Relaxed structures from a DFT study of interstitial Al at the Frank partial of interstitial type in Si (Fd-3m)

They can include metastable forms and reference structures, such as a clean host or a free molecule. Learned potentials proposed many of the starting structures, and made any amorphous part.

The defect in the dipole's cell (AlSi624, charge +1), relaxed in r2SCAN:
625
Lattice="20.0514 -20.3168 -0.0005 20.2121 20.3168 -0.0013 0 0 15.3992" pbc="T T T"
Si 25.356 -12.413 0.025
Si 18.65 -9.762 0.021
Si 14.122 -9.155 0.005
Si 20.898 -9.02 0.043
Si 14.136 -6.765 0.044
Si 18.802 9.016 0.04
Si 25.575 9.222 0.008
Si 21.047 9.772 0.017
Si 14.34 12.381 0.031
Si 25.37 -10.074 0.065
Si 27.655 -9.555 0.112
Si 27.655 -7.18 0.134
Si 20.92 -6.67 0.083
Si 23.199 -5.991 0.106
Si 16.37 -5.899 0.07
Si 23.238 -3.614 0.146
Si 16.382 -3.52 0.121
Si 11.8 -2.807 0.123
Si 18.66 -2.744 0.133
Si 21.054 2.746 0.121
Si 27.923 2.813 0.072
Si 23.341 3.527 0.099
Si 16.459 3.597 0.141
Si 23.339 5.916 0.059
Si 16.502 5.972 0.102
Si 9.78 6.545 0.136
Si 18.78 6.665 0.079
Si 25.556 6.839 0.051
Si 12.046 7.12 0.124
Si 12.045 9.497 0.112
Si 14.326 10.038 0.065
Si 29.936 -6.664 0.172
Si 25.526 -2.918 0.176
Si 18.71 -0.371 0.197
Si 20.984 0.372 0.199
Si 14.171 2.885 0.17
Si 9.759 4.151 0.179
Si 29.958 -4.301 0.251
Si 25.513 -0.494 0.287
Si 14.177 0.467 0.283
Si 11.914 -0.297 0.429
Si 27.782 0.238 0.445
Si 8.289 -1.333 1.472
Si 31.363 1.34 1.488
Si 6.001 -1.133 1.595
Si 33.652 1.141 1.606
Si 19.72 -19.148 1.747
Si 35.837 -1.955 1.749
Si 33.729 -1.122 1.677
Si 5.942 1.127 1.653
Si 3.83 1.952 1.74
Si 37.781 1.979 1.729
Si 22.071 18.355 1.73
Si 17.558 -15.996 1.837
Si 6.379 -4.752 1.843
Si 8.499 -3.625 1.841
Si 31.189 3.647 1.832
Si 33.304 4.789 1.836
Si 22.12 16.016 1.832
Si 19.922 19.159 1.752
Si 24.115 -16.068 1.871
Si 19.754 -15.208 1.855
Si 26.442 -13.266 1.948
Si 13.083 -13.2 1.866
Si 19.755 -12.877 1.899
Si 15.267 -12.227 1.887
Si 21.989 -12.154 1.921
Si 15.275 -9.87 1.925
Si 10.811 -9.561 1.889
Si 17.504 -9.02 1.948
Si 10.856 -7.183 1.887
Si 33.334 -4.752 1.911
Si 35.624 -4.257 1.878
Si 6.361 4.728 1.901
Si 28.843 7.224 1.879
Si 22.197 9.032 1.944
Si 28.889 9.607 1.885
Si 24.416 9.912 1.928
Si 17.705 12.149 1.922
Si 24.425 12.266 1.889
Si 19.936 12.883 1.897
Si 26.607 13.242 1.867
Si 19.93 15.215 1.855
Si 28.744 -10.466 2.04
Si 22.01 -9.819 1.964
Si 24.286 -9.199 1.99
Si 24.307 -6.837 2.027
Si 17.52 -6.659 1.99
Si 12.979 -6.026 1.972
Si 19.782 -5.889 2.011
Si 12.967 -3.591 2.037
Si 24.482 2.74 2.037
Si 19.897 3.525 2.044
Si 26.743 3.597 2.001
Si 19.923 5.889 2.006
Si 26.727 6.05 1.951
Si 22.184 6.667 1.982
Si 15.393 6.814 2.025
Si 8.696 7.475 2.047
Si 15.415 9.177 1.991
Si 17.687 9.813 1.962
Si 13.256 13.237 1.957
Si 31.016 -7.557 2.077
Si 26.589 -6.228 2.055
Si 26.622 -3.82 2.093
Si 19.813 -3.525 2.053
Si 22.101 -2.798 2.073
Si 15.229 -2.739 2.053
Si 22.127 -0.42 2.128
Si 17.573 0.417 2.128
Si 17.606 2.792 2.067
Si 10.795 3.146 2.138
Si 13.076 3.786 2.085
Si 13.115 6.189 2.051
Si 10.965 10.394 2.052
Si 28.902 -3.197 2.156
Si 15.306 -0.345 2.18
Si 24.393 0.342 2.181
Si 10.875 0.713 2.429
Si 28.812 -0.75 2.457
Si 8.818 -0.065 3.334
Si 30.852 0.065 3.356
Si 5.02 -1.916 3.542
Si 32.527 -1.596 3.595
Si 2.863 -1.156 3.648
Si 7.141 1.594 3.574
Si 34.632 1.938 3.552
Si 20.736 -18.345 3.679
Si 36.83 -1.146 3.672
Si 2.824 1.154 3.662
Si 36.788 1.167 3.65
Si 18.916 18.351 3.684
Si 20.829 -16.005 3.774
Si 23.046 -15.27 3.798
Si 16.463 -15.227 3.765
Si 23.079 -12.958 3.842
Si 16.432 -12.905 3.807
Si 18.645 -12.102 3.826
Si 11.957 -10.221 3.814
Si 9.706 -6.529 3.8
Si 5.171 -4.202 3.755
Si 9.724 -4.141 3.788
Si 32.246 -3.887 3.828
Si 7.445 3.874 3.822
Si 29.964 4.174 3.777
Si 34.507 4.231 3.75
Si 29.991 6.569 3.794
Si 32.124 7.731 3.791
Si 25.582 9.189 3.843
Si 27.74 10.263 3.809
Si 21.047 12.113 3.825
Si 27.783 12.628 3.791
Si 16.617 12.949 3.847
Si 23.251 12.941 3.802
Si 16.644 15.263 3.804
Si 23.215 15.258 3.764
Si 18.856 16.009 3.778
Si 25.359 -12.406 3.873
Si 25.375 -10.064 3.912
Si 18.651 -9.762 3.869
Si 14.119 -9.159 3.852
Si 20.9 -9.017 3.891
Si 14.136 -6.768 3.892
Si 20.923 -6.666 3.932
Si 16.371 -5.9 3.918
Si 23.337 5.91 3.91
Si 18.778 6.664 3.927
Si 25.57 6.79 3.877
Si 18.8 9.016 3.889
Si 21.045 9.771 3.864
Si 14.327 10.039 3.915
Si 14.342 12.383 3.88
Si 27.66 -9.541 3.958
Si 27.657 -7.16 3.977
Si 29.922 -6.587 3.996
Si 23.203 -5.983 3.954
Si 29.937 -4.186 4.048
Si 23.244 -3.606 3.995
Si 16.384 -3.521 3.97
Si 25.531 -2.901 4.024
Si 11.799 -2.81 3.971
Si 18.663 -2.743 3.982
Si 18.714 -0.371 4.045
Si 20.99 0.372 4.045
Si 21.047 2.745 3.975
Si 27.9 2.823 3.952
Si 14.173 2.884 4.019
Si 23.327 3.528 3.959
Si 16.461 3.595 3.99
Si 9.758 4.149 4.029
Si 16.501 5.97 3.952
Si 9.78 6.543 3.986
Si 12.049 7.112 3.977
Si 12.049 9.485 3.965
Si 25.518 -0.476 4.136
Si 14.176 0.466 4.132
Si 11.914 -0.298 4.278
Si 27.774 0.294 4.297
Si 8.288 -1.333 5.319
Si 31.369 1.356 5.336
Si 6 -1.133 5.445
Si 33.72 -1.117 5.526
Si 5.937 1.127 5.503
Si 33.656 1.146 5.458
Si 19.728 -19.149 5.603
Si 35.829 -1.952 5.597
Si 3.824 1.952 5.589
Si 37.794 1.979 5.586
Si 22.073 18.353 5.585
Si 19.924 19.158 5.605
Si 24.115 -16.068 5.72
Si 17.561 -15.996 5.682
Si 19.756 -15.206 5.702
Si 13.085 -13.197 5.71
Si 19.757 -12.876 5.745
Si 15.268 -12.225 5.734
Si 10.811 -9.559 5.735
Si 10.856 -7.182 5.733
Si 6.378 -4.751 5.686
Si 35.623 -4.254 5.724
Si 8.499 -3.624 5.687
Si 31.19 3.66 5.679
Si 6.361 4.729 5.75
Si 33.307 4.793 5.682
Si 28.842 7.23 5.726
Si 28.888 9.611 5.732
Si 24.423 12.271 5.723
Si 19.938 12.882 5.748
Si 26.607 13.243 5.706
Si 19.932 15.214 5.706
Si 22.122 16.014 5.687
Si 26.442 -13.265 5.796
Si 21.991 -12.152 5.769
Si 15.276 -9.869 5.773
Si 22.012 -9.818 5.812
Si 24.288 -9.196 5.838
Si 17.505 -9.019 5.796
Si 17.521 -6.658 5.839
Si 12.979 -6.025 5.819
Si 33.332 -4.746 5.754
Si 26.723 6.063 5.81
Si 22.181 6.67 5.829
Si 22.195 9.035 5.79
Si 15.416 9.177 5.84
Si 17.688 9.811 5.813
Si 24.412 9.919 5.75
Si 17.707 12.147 5.774
Si 13.254 13.243 5.802
Si 28.743 -10.463 5.885
Si 31.009 -7.535 5.891
Si 24.308 -6.833 5.875
Si 26.59 -6.222 5.903
Si 19.783 -5.888 5.859
Si 26.623 -3.813 5.939
Si 12.967 -3.591 5.885
Si 19.815 -3.524 5.902
Si 22.103 -2.797 5.922
Si 15.229 -2.738 5.901
Si 24.478 2.744 5.896
Si 17.605 2.792 5.919
Si 19.895 3.525 5.898
Si 26.734 3.613 5.867
Si 13.076 3.784 5.936
Si 19.921 5.89 5.855
Si 13.116 6.186 5.904
Si 15.394 6.814 5.874
Si 8.696 7.477 5.895
Si 10.962 10.408 5.884
Si 28.901 -3.173 6.005
Si 22.127 -0.419 5.979
Si 15.308 -0.345 6.029
Si 24.393 0.345 6.032
Si 17.576 0.417 5.977
Si 10.795 3.146 5.988
Si 28.799 -0.723 6.315
Si 10.875 0.712 6.278
Si 8.818 -0.067 7.183
Si 30.845 0.087 7.204
Si 5.023 -1.922 7.393
Si 32.508 -1.592 7.442
Si 7.142 1.594 7.421
Si 34.634 1.946 7.401
Si 20.737 -18.346 7.535
Si 2.867 -1.157 7.499
Si 36.825 -1.145 7.52
Si 2.826 1.154 7.517
Si 36.786 1.168 7.502
Si 18.913 18.352 7.536
Si 20.827 -16.006 7.624
Si 23.045 -15.272 7.647
Si 16.474 -15.223 7.611
Si 7.569 -7.67 7.635
Si 9.707 -6.519 7.645
Si 5.176 -4.209 7.605
Si 9.725 -4.134 7.634
Si 29.971 4.195 7.623
Si 34.518 4.242 7.593
Si 29.997 6.59 7.642
Si 32.132 7.743 7.635
Si 27.736 10.289 7.646
Si 23.22 15.249 7.615
Si 18.854 16.009 7.627
Si 23.076 -12.96 7.691
Si 16.439 -12.901 7.651
Si 25.357 -12.41 7.721
Si 18.65 -12.1 7.673
Si 11.959 -10.211 7.661
Si 18.652 -9.76 7.716
Si 14.122 -9.154 7.699
Si 20.9 -9.018 7.739
Si 14.136 -6.764 7.74
Si 32.246 -3.889 7.675
Si 7.445 3.875 7.671
Si 25.542 6.863 7.692
Si 18.802 9.016 7.741
Si 25.569 9.238 7.674
Si 21.048 9.772 7.715
Si 21.051 12.113 7.675
Si 14.34 12.383 7.725
Si 23.26 12.928 7.653
Si 16.615 12.951 7.696
Si 16.641 15.266 7.651
Si 25.371 -10.069 7.759
Si 27.657 -9.548 7.805
Si 27.653 -7.17 7.82
Si 20.922 -6.668 7.78
Si 29.925 -6.62 7.825
Si 23.201 -5.987 7.803
Si 16.371 -5.898 7.766
Si 23.241 -3.612 7.844
Si 16.383 -3.519 7.818
Si 11.8 -2.806 7.819
Si 18.661 -2.743 7.829
Si 21.049 2.747 7.829
Si 27.905 2.842 7.81
Si 23.33 3.533 7.816
Si 16.459 3.596 7.84
Si 23.333 5.922 7.759
Si 16.502 5.971 7.802
Si 9.78 6.545 7.835
Si 18.78 6.665 7.778
Si 12.046 7.121 7.822
Si 12.045 9.499 7.807
Si 14.326 10.04 7.762
Si 29.946 -4.239 7.859
Si 25.528 -2.911 7.874
Si 18.715 -0.371 7.895
Si 20.991 0.372 7.897
Si 14.172 2.884 7.87
Si 9.759 4.151 7.878
Si 25.509 -0.487 7.987
Si 14.178 0.467 7.981
Si 11.914 -0.297 8.127
Si 27.756 0.282 8.178
Si 8.291 -1.334 9.17
Si 31.359 1.39 9.185
Si 6.003 -1.134 9.295
Si 33.649 1.158 9.303
Si 35.825 -1.948 9.447
Si 33.713 -1.107 9.364
Si 5.943 1.126 9.353
Si 3.832 1.952 9.439
Si 37.783 1.979 9.442
Si 22.074 18.351 9.433
Si 19.721 -19.149 9.458
Si 17.559 -15.996 9.532
Si 6.381 -4.755 9.539
Si 8.501 -3.627 9.539
Si 31.205 3.717 9.53
Si 33.33 4.814 9.525
Si 22.123 16.011 9.535
Si 19.924 19.157 9.454
Si 24.115 -16.067 9.57
Si 19.755 -15.209 9.553
Si 26.442 -13.265 9.646
Si 13.1 -13.173 9.553
Si 19.752 -12.879 9.596
Si 15.281 -12.216 9.579
Si 21.987 -12.157 9.619
Si 15.281 -9.859 9.62
Si 10.815 -9.539 9.581
Si 17.508 -9.016 9.644
Si 10.856 -7.167 9.58
Si 33.332 -4.754 9.597
Si 35.621 -4.252 9.573
Si 26.692 3.768 9.616
Si 6.361 4.729 9.599
Si 26.693 6.166 9.609
Si 28.846 7.282 9.562
Si 22.198 9.037 9.643
Si 28.883 9.648 9.57
Si 24.42 9.908 9.616
Si 17.706 12.15 9.623
Si 24.428 12.263 9.583
Si 19.938 12.883 9.598
Si 13.253 13.236 9.649
Si 26.612 13.238 9.561
Si 19.931 15.214 9.556
Si 28.742 -10.463 9.735
Si 22.006 -9.824 9.662
Si 24.284 -9.208 9.686
Si 31.007 -7.534 9.744
Si 24.299 -6.848 9.723
Si 17.52 -6.655 9.687
Si 12.982 -6.018 9.668
Si 19.781 -5.89 9.708
Si 12.969 -3.586 9.734
Si 19.81 -3.525 9.75
Si 19.892 3.527 9.747
Si 19.923 5.891 9.706
Si 22.182 6.675 9.682
Si 15.393 6.815 9.723
Si 8.695 7.477 9.745
Si 15.415 9.178 9.689
Si 17.687 9.813 9.663
Si 10.96 10.409 9.735
Si 26.584 -6.244 9.75
Si 26.613 -3.841 9.785
Si 28.925 -3.286 9.811
Si 22.097 -2.805 9.771
Si 15.232 -2.736 9.751
Si 22.129 -0.42 9.832
Si 17.575 0.418 9.826
Si 17.603 2.793 9.768
Si 24.488 2.757 9.757
Si 10.795 3.147 9.837
Si 13.075 3.787 9.785
Si 13.114 6.191 9.75
Si 15.308 -0.343 9.879
Si 24.4 0.34 9.885
Si 28.786 -0.894 10.15
Si 10.876 0.713 10.128
Si 8.82 -0.068 11.033
Si 30.869 -0.011 10.962
Si 5.025 -1.921 11.242
Si 32.559 -1.641 11.301
Si 2.869 -1.158 11.347
Si 7.144 1.593 11.272
Si 34.616 1.954 11.25
Si 20.744 -18.346 11.382
Si 36.823 -1.143 11.37
Si 2.831 1.153 11.363
Si 36.774 1.169 11.361
Si 34.516 4.248 11.445
Si 18.912 18.353 11.383
Si 20.827 -16.005 11.475
Si 23.045 -15.271 11.497
Si 16.474 -15.225 11.464
Si 23.075 -12.96 11.542
Si 16.43 -12.905 11.506
Si 18.642 -12.109 11.525
Si 11.991 -10.137 11.512
Si 9.709 -6.524 11.5
Si 5.176 -4.209 11.455
Si 9.726 -4.137 11.488
Si 32.247 -3.926 11.531
Si 7.445 3.875 11.521
Si 30.102 4.511 11.458
Si 30.078 6.814 11.489
Si 32.205 7.849 11.485
Si 25.58 9.21 11.547
Si 27.742 10.275 11.511
Si 21.05 12.113 11.526
Si 27.784 12.636 11.492
Si 23.259 12.93 11.506
Si 16.614 12.954 11.546
Si 23.22 15.25 11.465
Si 16.638 15.27 11.503
Si 18.853 16.01 11.477
Si 25.356 -12.41 11.572
Si 25.37 -10.07 11.611
Si 18.64 -9.773 11.568
Si 14.148 -9.118 11.551
Si 20.885 -9.04 11.59
Si 14.148 -6.739 11.592
Si 20.897 -6.698 11.631
Si 16.381 -5.886 11.618
Si 27.969 3.572 11.556
Si 23.335 5.924 11.611
Si 18.779 6.665 11.628
Si 25.561 6.82 11.58
Si 18.802 9.017 11.59
Si 21.048 9.772 11.566
Si 14.326 10.039 11.612
Si 14.339 12.383 11.576
Si 27.657 -9.551 11.658
Si 27.652 -7.172 11.676
Si 29.925 -6.621 11.689
Si 23.169 -6.04 11.654
Si 29.94 -4.237 11.742
Si 23.184 -3.684 11.692
Si 16.389 -3.511 11.67
Si 25.451 -3.02 11.723
Si 11.801 -2.808 11.671
Si 18.666 -2.738 11.681
Si 18.715 -0.368 11.744
Si 20.989 0.375 11.745
Si 21.045 2.748 11.676
Si 14.171 2.886 11.719
Si 23.321 3.541 11.661
Si 16.458 3.597 11.691
Si 9.759 4.151 11.728
Si 16.501 5.972 11.651
Si 9.78 6.545 11.685
Si 12.046 7.12 11.672
Si 12.045 9.498 11.657
Si 14.177 0.468 11.831
Si 25.37 -0.64 11.852
Al 28.936 1.459 11.928
Si 11.915 -0.297 11.977
Si 27.658 -0.491 12.153
Si 8.291 -1.334 13.021
Si 6.003 -1.134 13.145
Si 33.615 1.159 13.142
Si 31.284 1.36 13.063
Si 33.701 -1.11 13.24
Si 5.943 1.126 13.202
Si 19.73 -19.149 13.302
Si 35.822 -1.939 13.297
Si 3.832 1.952 13.288
Si 37.795 1.979 13.286
Si 22.075 18.351 13.281
Si 19.927 19.158 13.301
Si 24.115 -16.067 13.42
Si 17.558 -15.996 13.386
Si 19.753 -15.21 13.405
Si 13.094 -13.17 13.415
Si 19.75 -12.88 13.448
Si 15.279 -12.218 13.439
Si 10.817 -9.542 13.442
Si 10.857 -7.169 13.439
Si 6.381 -4.755 13.39
Si 35.616 -4.246 13.425
Si 8.501 -3.627 13.39
Si 31.196 3.733 13.365
Si 6.361 4.729 13.45
Si 33.333 4.816 13.383
Si 28.852 7.275 13.438
Si 28.887 9.643 13.447
Si 24.428 12.262 13.434
Si 19.937 12.883 13.448
Si 26.611 13.238 13.414
Si 19.931 15.214 13.406
Si 22.123 16.011 13.385
Si 26.441 -13.265 13.497
Si 21.985 -12.16 13.471
Si 15.279 -9.86 13.476
Si 22.002 -9.828 13.513
Si 24.279 -9.216 13.541
Si 17.507 -9.017 13.498
Si 17.519 -6.656 13.541
Si 12.982 -6.018 13.522
Si 33.331 -4.761 13.463
Si 26.713 6.128 13.534
Si 22.183 6.674 13.534
Si 22.198 9.037 13.494
Si 15.414 9.178 13.539
Si 17.687 9.813 13.512
Si 24.42 9.907 13.471
Si 17.706 12.149 13.472
Si 13.255 13.23 13.504
Si 28.742 -10.465 13.587
Si 31.009 -7.541 13.603
Si 24.293 -6.859 13.579
Si 26.576 -6.259 13.609
Si 19.78 -5.891 13.561
Si 26.599 -3.863 13.648
Si 12.969 -3.586 13.587
Si 19.809 -3.526 13.604
Si 22.096 -2.806 13.622
Si 15.231 -2.735 13.602
Si 24.502 2.747 13.566
Si 17.603 2.794 13.618
Si 19.892 3.527 13.597
Si 26.74 3.71 13.585
Si 13.075 3.788 13.635
Si 19.923 5.891 13.556
Si 13.114 6.191 13.601
Si 15.393 6.815 13.574
Si 8.695 7.476 13.595
Si 10.961 10.405 13.587
Si 22.117 -0.42 13.682
Si 15.307 -0.343 13.729
Si 24.382 0.338 13.742
Si 17.574 0.418 13.677
Si 10.794 3.147 13.688
Si 28.917 -3.375 13.774
Si 10.876 0.713 13.978
Si 28.821 -1.038 14.15
Si 8.819 -0.067 14.884
Si 30.823 0.022 14.912
Si 5.024 -1.922 15.092
Si 7.144 1.594 15.122
Si 34.608 1.95 15.096
Si 20.743 -18.347 15.231
Si 32.52 -1.616 15.16
Si 2.868 -1.157 15.196
Si 36.826 -1.144 15.221
Si 2.83 1.154 15.213
Si 36.77 1.169 15.189
Si 18.914 18.353 15.23
Si 20.827 -16.007 15.325
Si 23.045 -15.273 15.348
Si 16.471 -15.225 15.317
Si 7.57 -7.674 15.349
Si 5.176 -4.209 15.305
Si 9.725 -4.135 15.34
Si 29.975 4.186 15.33
Si 34.512 4.243 15.304
Si 30 6.585 15.341
Si 32.133 7.741 15.345
Si 23.22 15.249 15.316
Si 18.852 16.01 15.326
Si 23.075 -12.962 15.393
Si 16.435 -12.902 15.36
Si 18.647 -12.102 15.378
Si 11.96 -10.213 15.365
Si 9.708 -6.521 15.354
Si 32.244 -3.911 15.383
Si 7.445 3.875 15.371
Si 27.738 10.285 15.371
Si 21.05 12.113 15.376
Si 23.259 12.929 15.356
Si 16.614 12.952 15.393
Si 16.639 15.268 15.351
